Relaxed structures from a DFT study of the aqueous cleavage of the Ga-Sb bond of Ga(OH)2(H2O)-SbH2 (a cluster model of GaSb) by HBr; 3 further explicit waters, its parts already together

They can include metastable forms and fragments. Learned potentials proposed many of the starting structures.

The reactants' complex (1 Br, 1 Ga, 13 H, 6 O and 1 Sb atoms, singlet), relaxed in B3LYP-D4 in a continuum of water:
22
pbc="F F F"
O 1.249 -1.298 1.708
Ga -0.154 -1.241 0.487
O 0.918 -0.656 -1.117
O -2.787 0.935 -0.788
Sb -1.943 -3.052 -0.102
Br -0.677 1.047 -3.304
O -0.875 0.523 0.976
O 0.982 2.378 0.884
O 2.852 0.432 0.418
H 1.532 -2.206 1.893
H 1.727 -0.162 -0.822
H -3.198 0.054 -0.801
H -2.245 0.968 -1.613
H -3.193 -1.99 0.418
H -2.028 -2.422 -1.699
H 1.117 2.834 1.729
H 0.442 -0.098 -1.798
H -1.624 0.769 0.348
H 1.784 1.817 0.757
H -0.195 1.271 0.962
H 2.498 -0.256 1.043
H 3.818 0.356 0.42

The products' complex (1 Br, 1 Ga, 13 H, 6 O and 1 Sb atoms, singlet), relaxed in B3LYP-D4 in a continuum of water:
22
pbc="F F F"
O 1.412 -0.231 -0.808
Ga 1.108 1.051 0.531
O 0.825 2.58 -0.482
O -0.428 0.693 1.52
Sb 0.261 -2.981 1.72
Br 3.004 1.204 1.961
O -0.811 2.149 -2.545
O -2.222 -0.618 0.033
O -0.748 -0.38 -2.061
H 0.196 -0.397 -1.582
H -0.232 2.399 -1.766
H -2.203 -1.539 0.34
H -0.239 0.13 2.286
H 0.596 -1.889 3.005
H 1.773 -2.634 0.978
H 0.957 -4.289 2.597
H -1.673 2.556 -2.371
H -1.408 -0.529 -1.289
H 0.6 3.348 0.063
H -1.587 -0.137 0.641
H 1.679 -1.089 -0.44
H -0.859 0.602 -2.331

An intermediate (1 Br, 1 Ga, 13 H, 6 O and 1 Sb atoms, singlet), relaxed in B3LYP-D4 in a continuum of water:
22
pbc="F F F"
O 0.351 -1.967 -2.181
Ga 0.563 -0.506 -1.109
O 1.688 0.802 -1.749
O -1.12 0.448 -0.964
Sb 1.074 -1.102 1.441
Br -1.107 -3.903 0.126
O -2.971 -1.24 -0.226
O -0.803 2.377 0.746
O 1.802 2.749 0.125
H -0.07 -2.682 -1.659
H 2.564 0.449 -1.97
H -1.062 1.204 -0.284
H -1.873 -0.165 -0.669
H 1.896 -2.526 1.777
H 2.033 0.039 2.23
H -0.258 -1.18 2.46
H -3.351 -1.013 0.638
H -2.469 -2.079 -0.071
H 0.159 2.583 0.594
H -0.852 2.043 1.655
H 1.972 3.598 -0.31
H 1.835 2.07 -0.601
